Relaxed crystal structures

Lu3NiO6 (Cmc21), relaxed in r2SCAN+U:
{"group": "Cmc2_1", "cell": {"a": 8.654, "b": 10.827, "c": 5.307}, "sites": [["Lu", "8b", 0.1928, 0.1051, 0.42], ["Lu", "4a", 0, 0.3983, 0.3699], ["Ni", "4a", 0, 0.1935, 0.9487], ["O", "8b", 0.1597, 0.2644, 0.135], ["O", "8b", 0.3392, 0.0183, 0.145], ["O", "4a", 0, 0.0381, 0.1043], ["O", "4a", 0, 0.2158, 0.6059]]}

LuNiO3 (P-1), relaxed in r2SCAN+U:
{"group": "P-1", "cell": {"a": 3.461, "b": 6.068, "c": 11.669, "alpha": 74.99, "beta": 81.76, "gamma": 89.94}, "sites": [["Lu", "1a", 0, 0, 0], ["Lu", "1e", 0.5, 0.5, 0], ["Lu", "2i", 0.2469, 0.2373, 0.5233], ["Ni", "2i", 0.1196, 0.7851, 0.7493], ["Ni", "2i", 0.3785, 0.6964, 0.2497], ["O", "2i", 0.0364, 0.7157, 0.915], ["O", "2i", 0.1729, 0.1166, 0.7353], ["O", "2i", 0.2002, 0.8545, 0.5825], ["O", "2i", 0.2833, 0.6003, 0.4123], ["O", "2i", 0.4001, 0.3929, 0.2318], ["O", "2i", 0.4546, 0.7958, 0.0861]]}

Ni9O10 (P-1), relaxed in r2SCAN+U:
{"group": "P-1", "cell": {"a": 5.076, "b": 5.841, "c": 6.625, "alpha": 77.44, "beta": 105.83, "gamma": 106.81}, "sites": [["Ni", "2i", 0.5975, 0.0985, 0.1947], ["Ni", "2i", 0.2005, 0.1996, 0.3919], ["Ni", "2i", 0.7988, 0.2954, 0.6051], ["Ni", "2i", 0.3907, 0.3952, 0.7986], ["Ni", "1c", 0, 0.5, 0], ["O", "2i", 0.1167, 0.1186, 0.6847], ["O", "2i", 0.6682, 0.2181, 0.891], ["O", "2i", 0.3286, 0.3293, 0.1132], ["O", "2i", 0.8871, 0.4106, 0.2942], ["O", "1h", 0.5, 0.5, 0.5], ["O", "1f", 0.5, 0, 0.5]]}

Ni9O10 (Cmmm), relaxed in r2SCAN+U:
{"group": "Cmmm", "cell": {"a": 4.13, "b": 20.811, "c": 4.149}, "sites": [["Ni", "2c", 0.5, 0, 0.5], ["Ni", "4j", 0, 0.0953, 0.5], ["Ni", "4i", 0, 0.4043, 0], ["Ni", "4i", 0, 0.2002, 0], ["Ni", "4j", 0, 0.3009, 0.5], ["O", "2d", 0, 0, 0.5], ["O", "2b", 0.5, 0, 0], ["O", "4i", 0, 0.1065, 0], ["O", "4j", 0, 0.4008, 0.5], ["O", "4j", 0, 0.2, 0.5], ["O", "4i", 0, 0.2992, 0]]}
